Relaxed structures from a DFT study of interstitial H near the interface of HfO2/SiO2 on Si0.5Ge0.5(001) strained to Si

They can include metastable forms and reference structures, such as a clean host or a free molecule. Learned potentials proposed many of the starting structures, and made any amorphous part.

A periodic cell (Ge40H5Hf33O130Si82, net moment 1 μB), relaxed in r2SCAN:
290
Lattice="10.8885 0 0 0 10.8885 0 1.0953 -0.3708 38.3968" pbc="T T T"
O 8.314 8.116 0.042
Si 9.461 9.265 0.129
Si 4.037 3.86 0.15
Si 1.971 7.05 0.235
Si 4.038 9.434 0.222
Si 1.599 1.737 0.26
Si 7.213 6.959 0.334
Si 7.486 1.802 0.422
Si 9.124 3.612 0.432
Si 0.203 8.106 1.434
Si 2.834 0.09 1.49
Si 5.648 2.751 1.535
Ge 5.604 8.216 1.523
Si 8.478 0.036 1.565
Si 3.029 5.484 1.571
Ge 0.08 2.793 1.672
Si 8.307 5.404 1.674
Si 4.254 1.386 2.899
Si 9.758 6.787 2.924
Ge 1.539 9.516 2.879
Ge 7.017 9.59 2.932
Ge 1.56 4.193 2.973
Ge 4.317 6.837 3.022
Ge 9.755 1.314 3.099
Ge 6.928 4.087 3.061
Si 5.583 0.021 4.32
Si 2.926 2.749 4.314
Si 8.383 8.163 4.297
Si 8.357 2.726 4.42
Si 0.167 5.488 4.391
Si 2.916 8.218 4.357
Ge 5.631 5.48 4.501
Ge 0.26 10.839 4.457
Ge 6.974 1.335 5.744
Ge 1.561 6.83 5.747
Ge 1.617 1.413 5.808
Ge 4.198 4.091 5.817
Si 9.73 4.096 5.773
Ge 7.063 6.873 5.828
Ge 9.678 9.498 5.787
Si 4.271 9.564 5.752
Si 2.959 0.019 7.198
Si 8.354 0.019 7.181
Ge 5.643 2.726 7.193
Si 11.057 2.738 7.194
Si 2.899 5.514 7.211
Si 8.423 5.452 7.189
Si 5.615 8.232 7.179
Ge 11.08 8.161 7.22
Si 4.248 6.894 8.545
Ge 4.274 1.382 8.633
Si 9.704 1.358 8.57
Ge 1.551 4.115 8.578
Ge 7.068 4.088 8.574
Ge 7.034 9.533 8.593
Ge 1.563 9.571 8.607
Ge 9.693 6.821 8.652
H 4.403 4.293 8.854
Si 5.352 5.218 9.772
Ge 5.678 0.02 10.047
Si 10.985 -0.03 9.976
Si 8.369 2.694 9.984
Si 2.955 2.817 10.012
Si 2.945 8.203 9.986
Ge 11.077 5.443 10.069
Si 8.305 8.147 10.075
Ge 1.545 1.365 11.221
Ge 6.834 6.667 11.276
Ge 9.624 4.079 11.422
Ge 1.601 6.856 11.428
Ge 4.31 9.514 11.427
Si 9.658 9.518 11.438
Ge 7.033 1.398 11.503
Si 4.273 4.086 11.53
Si 2.916 0.087 12.664
Ge 11.051 2.634 12.717
Si 8.26 5.489 12.803
Si 11.046 8.182 12.806
Si 8.33 -0.057 12.918
Si 5.624 2.738 12.92
Si 2.966 5.513 12.859
Ge 5.699 8.126 12.89
Ge 1.537 4.074 14.033
Ge 1.609 9.599 14.044
Si 4.243 1.303 14.175
Si 9.677 6.808 14.155
Ge 9.739 1.285 14.256
Ge 6.973 4.127 14.324
Ge 4.208 6.892 14.38
Ge 7.018 9.51 14.469
Si 2.634 2.508 15.385
Si 10.882 5.22 15.362
Si 0.54 0.188 15.528
Si 8.7 2.978 15.509
Si 3.259 8.788 15.544
Si 5.051 10.431 15.533
Si 5.838 5.774 15.664
Si 8.257 7.828 15.77
O 1.561 1.397 15.933
O 9.812 4.103 15.979
O 7.052 6.777 16.093
H 0.747 5.878 16.451
O 3.097 3.298 16.729
O 8.166 2.204 16.844
H 5.303 0.022 16.923
O 11.205 10.267 16.938
O 2.491 8.674 17.019
O 5.118 5.422 17.079
O 8.953 8.06 17.25
Si 1.292 9.363 17.89
O 6.495 3.568 18.248
Si 7.872 2.722 18.348
Si 2.612 3.363 18.273
O 10.047 5.896 18.332
O 1.088 3.965 18.38
Si 5.32 4.653 18.475
Si 9.806 7.487 18.517
O 11.241 8.231 18.563
O 9.252 3.453 18.831
O 2.696 1.878 18.886
O 3.835 4.195 18.972
Si 10.529 4.476 18.972
O 1.976 10.244 19.061
O 7.458 1.502 19.298
O 5.942 5.587 19.643
Si 2.09 0.759 19.864
O 9.014 7.741 19.944
O 0.593 1.293 20.229
O 6.689 10.071 20.311
O 10.765 4.72 20.544
Si 7.554 0.547 20.583
O 9.152 0.263 20.758
Si 6.411 5.19 21.144
O 2.961 0.592 21.209
Si 10.409 1.039 21.385
O 7.858 4.533 21.397
Si 9.222 7.993 21.539
Hf 6.025 8.802 21.643
O 5.315 4.151 21.777
O 6.412 6.663 21.847
O 10.399 8.949 21.893
O 7.104 1.21 21.978
O 3.285 5.758 21.991
O 10.05 2.42 22.233
Hf 9.746 4.468 22.15
O 4.172 8.234 22.207
O 9.346 6.582 22.394
O 7.888 8.576 22.377
O 2.876 3.145 22.503
Si 3.917 4.366 22.526
O 1.576 7.693 22.476
O 11.055 0.278 22.665
Si 3.041 7.185 22.695
O 5.416 10.281 22.904
Hf 3.175 1.036 23.123
Hf 0.715 9.232 23.443
O 11.319 4.818 23.469
O 2.605 9.955 23.613
Hf 7.613 6.642 23.66
Hf 6.604 0.852 23.865
O 4.931 1.964 23.913
O 1.61 1.812 24.059
O 6.498 5.014 24.144
O 3.866 4.604 24.181
Hf 10.457 1.538 24.287
O 8.432 1.984 24.334
O 8.887 4.869 24.273
O 3.374 7.21 24.371
O 5.908 7.622 24.365
Hf 1.87 3.828 24.497
Hf 4.462 9.195 24.45
O 11.489 7.828 24.982
Hf 10.458 6.032 25.059
O 8.762 7.458 25.112
O 10.658 10.598 25.058
O 6.245 10.149 25.218
Hf 7.53 3.61 25.335
Hf 5.068 5.928 25.308
O 3.741 0.339 25.378
O 11.023 3.077 25.582
O 1.408 5.481 25.792
O 6.607 1.673 25.875
Hf 4.57 2.203 26.048
O 2.742 3.009 26.222
O 5.615 4.015 26.253
Hf 2.182 7.318 26.332
O 3.742 8.774 26.354
O 6.729 6.272 26.645
O 3.787 6.027 26.831
O 8.627 9.77 26.848
O 9.816 5.995 26.933
Hf 6.842 -0.246 27.083
Hf 8.325 7.588 27.107
Hf 10.546 10.418 27.112
O 1.479 0.775 27.169
O 8.024 3.758 27.227
O 1.306 9.119 27.19
Hf 3.044 10.475 27.225
O 9.949 1.452 27.352
Hf 0.964 2.715 27.479
O 4.717 0.887 27.675
O 6.52 8.812 27.878
Hf 6.536 4.915 28.213
O 9.999 7.946 28.342
O 1.97 6.903 28.393
O 7.293 1.131 28.515
O 10.416 3.912 28.524
O 2.268 3.791 28.639
Hf 8.903 2.494 28.697
O 4.931 3.663 28.771
Hf 3.404 5.472 28.813
O 8.049 6.172 28.87
Hf 9.981 5.854 29.073
O 5.251 6.384 29.169
O 2.795 9.721 29.187
O 10.646 10.334 29.196
Hf 0.859 8.511 29.299
Hf 5.625 1.879 29.526
O 0.952 1.866 29.666
O 7.325 3.469 29.723
Hf 5.793 8.324 29.709
O 5.437 10.48 29.979
O 3.757 1.505 30.216
O 11.094 6.936 30.435
Hf 2.385 2.967 30.518
O 9.305 1.881 30.593
O 2.934 5.112 30.7
O 7.41 8.201 30.687
Hf 3.634 10.36 30.837
Hf 10.926 0.49 30.905
O 9.562 4.666 31.054
O 4.427 8.465 31.205
O 0.944 9.36 31.208
O 5.876 2.506 31.558
Hf 7.955 3.242 31.713
O 1.973 0.856 31.919
O 1.081 3.688 31.967
Si 10.602 4.501 32.271
Si 7.736 8.402 32.256
O 3.526 3.378 32.39
O 7.1 4.927 32.39
O 9.196 7.839 32.524
Hf 11.189 7.866 32.462
O 9.906 0.093 32.596
O 2.417 7.211 32.578
O 7.487 9.95 32.627
Si 4.857 2.6 32.833
Hf 2.537 5.183 32.776
O 7.828 1.703 32.945
O 11.258 5.81 32.94
O 3.24 9.836 33.014
O 6.524 7.589 33.072
Si 8.431 0.244 33.238
O 4.288 1.116 33.204
Si 2.775 0.474 33.306
O 4.749 5.941 33.257
Hf 4.081 7.95 33.274
O 9.784 3.577 33.367
Si 6.398 5.935 33.406
O 5.463 3.321 34.165
O 11.219 8.72 34.252
O 1.948 0.774 34.624
O 2.463 5.195 34.738
O 7.209 5.836 34.819
O 8.284 0.063 34.861
Si 10.004 3.429 35.029
O 3.442 7.613 35.133
O 11.528 2.875 35.377
O 3.506 2.541 35.641
O 8.805 2.51 35.566
O 9.671 4.914 35.56
O 9.281 7.465 35.561
Si 1.978 1.952 35.749
Si 5.133 2.799 35.692
Si 10.779 8.136 35.683
O 6.214 1.567 35.827
Si 8.516 6.051 35.773
Si 2.466 6.45 35.756
Si 7.826 1.241 35.868
O 11.847 6.976 36.045
O 5.466 3.798 36.941
O 10.837 9.213 36.931
O 1.889 1.251 37.208
O 2.89 5.881 37.221
O 7.912 5.952 37.278
O 8.159 0.78 37.37
H 5.736 9.613 37.375
H 10.691 3.659 37.494
O 4.011 7.944 38.202
O 3.947 2.374 38.39

A periodic cell (Ge40H5Hf33O130Si82, net moment 1 μB), relaxed in r2SCAN:
290
Lattice="10.8885 0 0 0 10.8885 0 1.0953 -0.3708 38.3968" pbc="T T T"
O 2.848 2.741 0.001
O 8.322 8.112 0.051
Si 9.469 9.261 0.134
Si 4.042 3.848 0.158
Si 1.981 7.042 0.23
Si 4.043 9.429 0.226
Si 1.599 1.731 0.268
Si 7.217 6.958 0.341
Si 7.493 1.798 0.416
Si 9.127 3.609 0.429
Si 0.221 8.1 1.43
Si 2.837 0.081 1.501
Si 5.651 2.728 1.536
Ge 5.608 8.218 1.533
Si 8.483 0.036 1.562
Si 3.029 5.477 1.572
Ge 0.078 2.789 1.68
Si 8.315 5.401 1.675
Si 4.263 1.365 2.915
Si 9.78 6.779 2.916
Ge 1.548 9.506 2.892
Ge 7.016 9.61 2.932
Ge 6.933 4.074 3.049
Ge 1.562 4.187 2.979
Ge 4.303 6.841 3.02
Ge 9.752 1.309 3.106
Si 2.929 2.734 4.315
Si 8.406 8.177 4.254
Si 5.571 -0.008 4.368
Si 8.361 2.73 4.422
Si 0.174 5.482 4.407
Si 2.953 8.241 4.393
Ge 5.624 5.472 4.471
Ge 0.259 10.828 4.461
Ge 7.113 6.838 5.731
Ge 1.645 1.374 5.809
Ge 6.97 1.357 5.75
Ge 4.194 4.093 5.808
Si 9.744 4.075 5.792
Ge 1.567 6.848 5.751
Si 4.363 9.469 5.836
Ge 9.668 9.495 5.791
Si 2.996 -0.03 7.198
Si 8.353 0.042 7.167
Ge 5.619 2.735 7.196
Si 11.078 2.708 7.193
Si 8.398 5.44 7.184
Si 2.875 5.496 7.196
Ge 11.069 8.159 7.221
Si 5.856 7.944 7.459
H 6.786 6.967 8.317
Ge 4.245 1.395 8.634
Si 9.689 1.373 8.572
Ge 1.536 4.116 8.579
Ge 6.984 4.136 8.6
Si 4.184 6.79 8.639
Ge 9.664 6.822 8.641
Ge 1.552 9.574 8.607
Ge 7.044 9.626 8.635
Si 10.99 -0.004 9.977
Si 8.326 2.712 9.974
Si 2.933 2.824 10.011
Si 5.564 5.454 10.014
Si 2.896 8.185 10.003
Ge 5.658 0.069 10.063
Ge 11.059 5.457 10.06
Si 8.356 8.234 10.059
Ge 1.54 1.378 11.245
Ge 9.613 4.078 11.41
Ge 6.956 6.823 11.384
Ge 4.293 9.52 11.41
Ge 7.032 1.413 11.523
Si 4.299 4.112 11.478
Ge 1.564 6.859 11.453
Si 9.693 9.547 11.474
Si 2.92 0.092 12.658
Ge 11.039 2.651 12.718
Si 2.964 5.514 12.834
Si 8.288 5.48 12.823
Si 11.05 8.198 12.841
Si 8.335 -0.039 12.929
Si 5.617 2.753 12.913
Ge 5.663 8.18 12.923
Ge 1.54 4.084 14.032
Ge 1.619 9.617 14.059
Si 4.237 1.314 14.175
Si 9.676 6.826 14.18
Ge 9.74 1.299 14.269
Ge 6.962 4.138 14.331
Ge 4.197 6.886 14.385
Ge 7.025 9.535 14.487
Si 2.63 2.517 15.386
Si 10.888 5.232 15.367
Si 0.54 0.2 15.533
Si 8.698 2.99 15.51
Si 3.264 8.795 15.549
Si 5.051 10.446 15.539
Si 5.832 5.784 15.668
Si 8.248 7.841 15.782
O 1.557 1.412 15.942
O 9.812 4.116 15.975
O 7.035 6.799 16.101
H 0.753 5.887 16.458
O 3.097 3.31 16.729
O 8.159 2.22 16.844
H 5.293 0.039 16.93
O 11.205 10.276 16.943
O 2.492 8.681 17.022
O 5.116 5.423 17.082
O 8.946 8.07 17.26
Si 1.292 9.37 17.892
Si 2.61 3.369 18.273
O 6.488 3.568 18.261
O 10.047 5.903 18.331
Si 7.869 2.728 18.352
O 1.086 3.969 18.38
Si 5.317 4.658 18.48
Si 9.805 7.494 18.522
O 11.24 8.238 18.564
O 9.249 3.462 18.832
O 2.697 1.884 18.884
O 3.83 4.203 18.976
Si 10.527 4.484 18.974
O 1.977 10.25 19.063
O 7.464 1.502 19.298
O 5.941 5.594 19.645
Si 2.092 0.766 19.865
O 9.016 7.743 19.95
O 0.596 1.3 20.23
O 6.694 10.073 20.312
O 10.765 4.728 20.544
Si 7.558 0.548 20.585
O 9.157 0.266 20.76
Si 6.413 5.194 21.146
O 2.966 0.599 21.209
Si 10.413 1.043 21.387
O 7.861 4.536 21.396
Si 9.224 7.996 21.544
Hf 6.029 8.804 21.645
O 5.318 4.154 21.777
O 6.416 6.666 21.85
O 10.402 8.952 21.897
O 7.107 1.213 21.978
O 3.288 5.76 21.991
O 10.053 2.423 22.234
Hf 9.748 4.471 22.152
O 4.176 8.235 22.207
O 9.35 6.585 22.398
O 7.891 8.58 22.382
O 2.879 3.148 22.504
Si 3.92 4.368 22.526
O 1.579 7.695 22.477
O 11.061 0.281 22.666
Si 3.044 7.187 22.696
O 5.419 10.283 22.905
Hf 3.179 1.038 23.124
Hf 0.719 9.234 23.445
O 11.322 4.819 23.47
O 2.609 9.958 23.613
Hf 7.616 6.645 23.664
Hf 6.607 0.853 23.867
O 4.934 1.965 23.915
O 1.614 1.814 24.061
O 6.502 5.015 24.145
O 3.869 4.607 24.182
Hf 10.461 1.54 24.289
O 8.435 1.985 24.335
O 8.89 4.87 24.275
O 3.377 7.212 24.372
O 5.911 7.624 24.368
Hf 1.873 3.829 24.499
Hf 4.466 9.198 24.453
O 11.493 7.829 24.983
Hf 10.461 6.034 25.061
O 8.766 7.459 25.115
O 10.662 10.6 25.059
O 6.249 10.15 25.219
Hf 7.533 3.611 25.337
Hf 5.071 5.929 25.309
O 3.745 0.339 25.38
O 11.027 3.078 25.584
O 1.411 5.482 25.793
O 6.61 1.674 25.876
Hf 4.573 2.203 26.051
O 2.746 3.01 26.223
O 5.618 4.015 26.254
Hf 2.186 7.319 26.333
O 3.745 8.775 26.355
O 6.733 6.272 26.646
O 3.791 6.027 26.832
O 8.631 9.77 26.85
O 9.82 5.995 26.935
Hf 6.846 -0.246 27.085
Hf 8.329 7.588 27.11
Hf 10.55 10.419 27.113
O 1.483 0.775 27.169
O 8.027 3.757 27.229
O 1.309 9.119 27.192
Hf 3.048 10.475 27.228
O 9.953 1.452 27.354
Hf 0.968 2.715 27.481
O 4.721 0.886 27.677
O 6.524 8.812 27.879
Hf 6.54 4.914 28.214
O 10.002 7.945 28.345
O 1.974 6.903 28.394
O 7.297 1.131 28.517
O 10.42 3.912 28.525
O 2.271 3.79 28.64
Hf 8.907 2.494 28.7
O 4.935 3.662 28.771
Hf 3.407 5.471 28.813
O 8.052 6.171 28.872
Hf 9.984 5.853 29.075
O 5.254 6.383 29.169
O 2.798 9.721 29.189
O 10.649 10.333 29.197
Hf 0.863 8.51 29.301
Hf 5.629 1.879 29.528
O 0.956 1.865 29.666
O 7.329 3.468 29.725
Hf 5.796 8.323 29.71
O 5.441 10.48 29.98
O 3.76 1.504 30.218
O 11.098 6.935 30.437
Hf 2.389 2.967 30.52
O 9.31 1.88 30.594
O 2.94 5.11 30.701
O 7.412 8.196 30.688
Hf 3.638 10.359 30.84
Hf 10.93 0.488 30.906
O 9.565 4.666 31.056
O 4.431 8.465 31.206
O 0.947 9.359 31.209
O 5.879 2.505 31.56
Hf 7.958 3.241 31.715
O 1.976 0.855 31.921
O 1.084 3.688 31.966
Si 10.605 4.501 32.273
Si 7.739 8.399 32.257
O 3.528 3.376 32.392
O 7.104 4.925 32.396
O 9.199 7.839 32.525
Hf 11.192 7.866 32.464
O 9.908 0.088 32.594
O 2.421 7.21 32.578
O 7.488 9.948 32.623
Si 4.859 2.599 32.836
Hf 2.54 5.182 32.776
O 7.832 1.701 32.944
O 11.261 5.81 32.942
O 3.242 9.834 33.014
O 6.527 7.587 33.075
Si 8.434 0.241 33.235
O 4.29 1.114 33.205
Si 2.777 0.472 33.309
O 4.752 5.939 33.258
Hf 4.084 7.948 33.275
O 9.788 3.575 33.368
Si 6.401 5.934 33.41
O 5.465 3.318 34.17
O 11.222 8.716 34.255
O 1.951 0.77 34.627
O 2.465 5.191 34.737
O 7.21 5.835 34.825
O 8.287 0.058 34.858
Si 10.007 3.426 35.032
O 3.443 7.61 35.132
O 11.531 2.87 35.38
O 3.509 2.535 35.646
O 8.806 2.505 35.565
O 9.671 4.909 35.565
O 9.285 7.461 35.565
Si 5.136 2.792 35.696
Si 10.783 8.131 35.687
O 6.217 1.559 35.826
Si 1.98 1.946 35.754
Si 8.518 6.049 35.779
Si 2.469 6.445 35.755
Si 7.83 1.235 35.865
O 11.85 6.97 36.046
O 5.471 3.785 36.949
O 10.843 9.208 36.935
O 1.891 1.247 37.213
O 2.898 5.874 37.217
O 7.915 5.953 37.284
O 8.166 0.772 37.366
H 5.741 9.618 37.383
H 10.703 3.658 37.496
O 4.027 7.933 38.197

A periodic cell (Ge40H5Hf33O130Si82, net moment 1 μB), relaxed in r2SCAN:
290
Lattice="10.8885 0 0 0 10.8885 0 1.0953 -0.3708 38.3968" pbc="T T T"
O 2.84 2.751 0
O 8.307 8.129 0.049
Si 9.455 9.278 0.135
Si 4.024 3.869 0.158
Si 1.967 7.054 0.234
Si 4.032 9.437 0.215
Si 1.586 1.744 0.264
Si 7.202 6.975 0.342
Si 7.476 1.816 0.424
Si 9.108 3.625 0.432
Si 0.204 8.115 1.426
Si 2.823 0.088 1.479
Si 5.639 2.765 1.536
Ge 5.595 8.236 1.531
Si 8.468 0.052 1.567
Si 3.013 5.491 1.579
Ge 0.063 2.804 1.672
Si 8.293 5.416 1.677
Si 4.248 1.382 2.881
Si 9.76 6.793 2.912
Ge 1.533 9.522 2.883
Ge 7.013 9.61 2.941
Ge 1.541 4.196 2.98
Ge 4.308 6.847 3.024
Ge 9.74 1.328 3.107
Ge 6.913 4.103 3.072
Si 5.58 0.051 4.329
Si 2.911 2.729 4.285
Si 8.393 8.17 4.274
Si 8.345 2.746 4.427
Si 0.144 5.492 4.399
Si 2.913 8.231 4.36
Ge 0.247 -0.041 4.454
Ge 5.616 5.502 4.513
Ge 1.527 6.861 5.745
Ge 1.599 1.423 5.805
Ge 6.96 1.378 5.771
Ge 4.152 4.088 5.78
Si 9.698 4.114 5.803
Ge 7.064 6.913 5.81
Ge 9.658 9.515 5.784
Si 4.258 9.601 5.754
Si 5.629 8.283 7.146
Si 2.938 0.035 7.197
Si 8.345 0.036 7.178
Si 11.045 2.742 7.192
Ge 5.605 2.773 7.204
Si 2.828 5.487 7.159
Si 8.358 5.462 7.216
Ge 11.055 8.183 7.219
H 5.471 5.671 7.518
Si 4.504 6.598 8.354
Si 9.726 1.336 8.57
Ge 4.272 1.385 8.634
Ge 1.541 4.11 8.587
Ge 7.018 4.09 8.65
Ge 9.695 6.803 8.648
Ge 1.615 9.517 8.606
Ge 7.023 9.559 8.598
Si 3.032 8.085 9.915
Si 11.036 -0.049 9.971
Si 8.378 2.658 9.993
Si 2.953 2.812 10.004
Si 8.354 8.191 10.042
Ge 5.675 0.03 10.054
Si 5.634 5.409 10.09
Ge 11.082 5.445 10.074
Ge 1.561 1.359 11.237
Ge 9.638 4.06 11.419
Ge 6.99 6.806 11.432
Ge 1.631 6.862 11.407
Ge 4.297 9.477 11.383
Si 9.696 9.528 11.449
Ge 7.048 1.377 11.518
Si 4.301 4.095 11.496
Si 2.932 0.063 12.647
Ge 11.066 2.634 12.72
Si 2.972 5.506 12.839
Si 11.075 8.174 12.804
Si 8.349 -0.066 12.931
Si 5.637 2.725 12.907
Si 8.321 5.449 12.85
Ge 5.677 8.184 12.93
Ge 1.563 4.065 14.038
Ge 1.626 9.594 14.046
Si 4.253 1.285 14.163
Si 9.718 6.809 14.179
Ge 9.759 1.279 14.26
Ge 6.974 4.106 14.336
Ge 4.217 6.873 14.382
Ge 7.045 9.517 14.502
Si 2.653 2.494 15.383
Si 10.913 5.208 15.375
Si 0.556 0.18 15.529
Si 8.717 2.964 15.515
Si 3.275 8.778 15.547
Si 5.065 10.428 15.541
Si 5.85 5.765 15.666
Si 8.274 7.818 15.778
O 1.576 1.389 15.935
O 9.827 4.096 15.974
O 7.07 6.762 16.09
H 0.78 5.852 16.471
O 3.116 3.281 16.73
H 5.292 0.03 16.932
O 8.189 2.192 16.851
O 11.219 10.259 16.938
O 2.506 8.67 17.021
O 5.125 5.422 17.081
O 8.962 8.052 17.259
Si 1.305 9.357 17.893
O 6.514 3.571 18.234
Si 2.628 3.351 18.274
O 10.063 5.888 18.333
Si 7.886 2.719 18.352
O 1.104 3.955 18.384
Si 5.334 4.648 18.474
Si 9.82 7.479 18.524
O 11.255 8.224 18.564
O 9.266 3.448 18.836
O 2.708 1.868 18.889
O 3.851 4.183 18.971
Si 10.545 4.47 18.978
O 1.984 10.238 19.066
O 7.459 1.507 19.307
O 5.954 5.579 19.644
Si 2.098 0.753 19.871
O 9.028 7.732 19.948
O 0.602 1.289 20.232
O 6.695 10.072 20.316
O 10.777 4.717 20.549
Si 7.56 0.547 20.589
O 9.159 0.266 20.757
Si 6.416 5.189 21.149
O 2.968 0.588 21.216
Si 10.416 1.039 21.388
O 7.865 4.533 21.402
Si 9.229 7.992 21.543
Hf 6.029 8.803 21.649
O 5.319 4.151 21.781
O 6.416 6.663 21.848
O 10.405 8.951 21.895
O 7.112 1.208 21.985
O 3.289 5.758 21.994
O 10.055 2.421 22.235
Hf 9.753 4.469 22.154
O 4.176 8.234 22.205
O 9.354 6.582 22.399
O 7.894 8.575 22.378
O 2.88 3.145 22.507
Si 3.921 4.366 22.53
O 1.579 7.693 22.479
O 11.059 0.279 22.669
Si 3.045 7.186 22.698
O 5.421 10.282 22.91
Hf 3.179 1.037 23.13
Hf 0.719 9.233 23.447
O 11.323 4.819 23.474
O 2.609 9.955 23.618
Hf 7.618 6.644 23.663
Hf 6.607 0.853 23.872
O 4.935 1.966 23.917
O 1.613 1.814 24.063
O 6.502 5.017 24.147
O 3.869 4.606 24.185
Hf 10.46 1.54 24.291
O 8.435 1.987 24.339
O 8.891 4.87 24.277
O 3.378 7.212 24.373
O 5.912 7.625 24.365
Hf 1.873 3.83 24.503
Hf 4.465 9.198 24.456
O 11.492 7.83 24.985
Hf 10.46 6.034 25.064
O 8.763 7.46 25.116
O 10.66 10.6 25.063
O 6.245 10.152 25.225
Hf 7.532 3.613 25.34
Hf 5.071 5.932 25.311
O 3.741 0.344 25.381
O 11.025 3.079 25.586
O 1.41 5.483 25.796
O 6.61 1.676 25.88
Hf 4.572 2.206 26.053
O 2.744 3.012 26.227
O 5.617 4.018 26.256
Hf 2.184 7.321 26.337
O 3.743 8.778 26.357
O 6.729 6.278 26.648
O 3.789 6.03 26.834
O 9.818 5.998 26.937
O 8.626 9.774 26.852
Hf 6.842 -0.241 27.091
Hf 8.326 7.592 27.111
Hf 10.546 10.422 27.117
O 1.479 0.778 27.172
O 8.025 3.763 27.232
O 1.306 9.123 27.194
Hf 3.044 10.479 27.229
O 9.948 1.456 27.357
Hf 0.964 2.718 27.485
O 4.717 0.89 27.678
O 6.519 8.817 27.884
Hf 6.537 4.919 28.217
O 10 7.951 28.345
O 1.972 6.907 28.396
O 7.292 1.136 28.522
O 10.416 3.917 28.528
O 2.267 3.794 28.643
Hf 8.903 2.499 28.703
O 4.931 3.668 28.773
Hf 3.405 5.474 28.817
O 8.049 6.178 28.873
Hf 9.981 5.858 29.078
O 5.251 6.389 29.173
O 2.794 9.726 29.191
O 10.645 10.338 29.2
Hf 0.86 8.516 29.304
Hf 5.624 1.885 29.532
O 0.949 1.87 29.668
O 7.324 3.475 29.727
Hf 5.789 8.329 29.714
O 5.436 10.488 29.984
O 3.754 1.511 30.219
O 11.094 6.941 30.438
Hf 2.38 2.973 30.524
O 9.304 1.887 30.598
O 2.932 5.116 30.703
O 7.406 8.206 30.691
Hf 3.632 10.367 30.843
Hf 10.923 0.494 30.91
O 9.558 4.675 31.055
O 4.424 8.472 31.209
O 0.942 9.366 31.212
O 5.871 2.515 31.562
Hf 7.951 3.251 31.719
O 1.97 0.863 31.922
O 1.075 3.695 31.97
Si 10.597 4.51 32.274
Si 7.732 8.407 32.261
O 3.519 3.384 32.394
O 7.095 4.935 32.396
O 9.192 7.845 32.527
Hf 11.184 7.874 32.467
O 9.901 0.097 32.599
O 2.412 7.219 32.581
O 7.482 9.955 32.631
Si 4.852 2.609 32.838
Hf 2.532 5.19 32.779
O 7.823 1.709 32.945
O 11.253 5.818 32.943
O 3.235 9.844 33.018
O 6.518 7.595 33.076
Si 8.426 0.25 33.241
O 4.284 1.123 33.207
Si 2.77 0.482 33.311
O 4.742 5.948 33.26
Hf 4.075 7.957 33.28
O 9.775 3.587 33.368
Si 6.392 5.942 33.411
O 5.455 3.331 34.17
O 11.212 8.728 34.257
O 1.941 0.784 34.626
O 2.453 5.202 34.74
O 7.199 5.845 34.826
O 8.275 0.072 34.864
Si 9.994 3.439 35.033
O 3.433 7.617 35.136
O 11.518 2.884 35.378
O 8.793 2.52 35.566
O 3.496 2.551 35.644
O 9.66 4.923 35.564
O 9.273 7.475 35.564
Si 5.123 2.809 35.698
Si 10.771 8.145 35.689
O 6.203 1.576 35.83
Si 1.968 1.961 35.752
Si 8.507 6.062 35.78
Si 2.456 6.454 35.76
Si 7.816 1.251 35.87
O 11.838 6.984 36.048
O 5.454 3.806 36.948
O 10.829 9.224 36.935
O 1.877 1.262 37.21
O 2.878 5.881 37.223
O 7.902 5.968 37.284
O 8.148 0.792 37.373
H 5.734 9.617 37.37
H 10.675 3.675 37.495
O 4.021 7.934 38.19
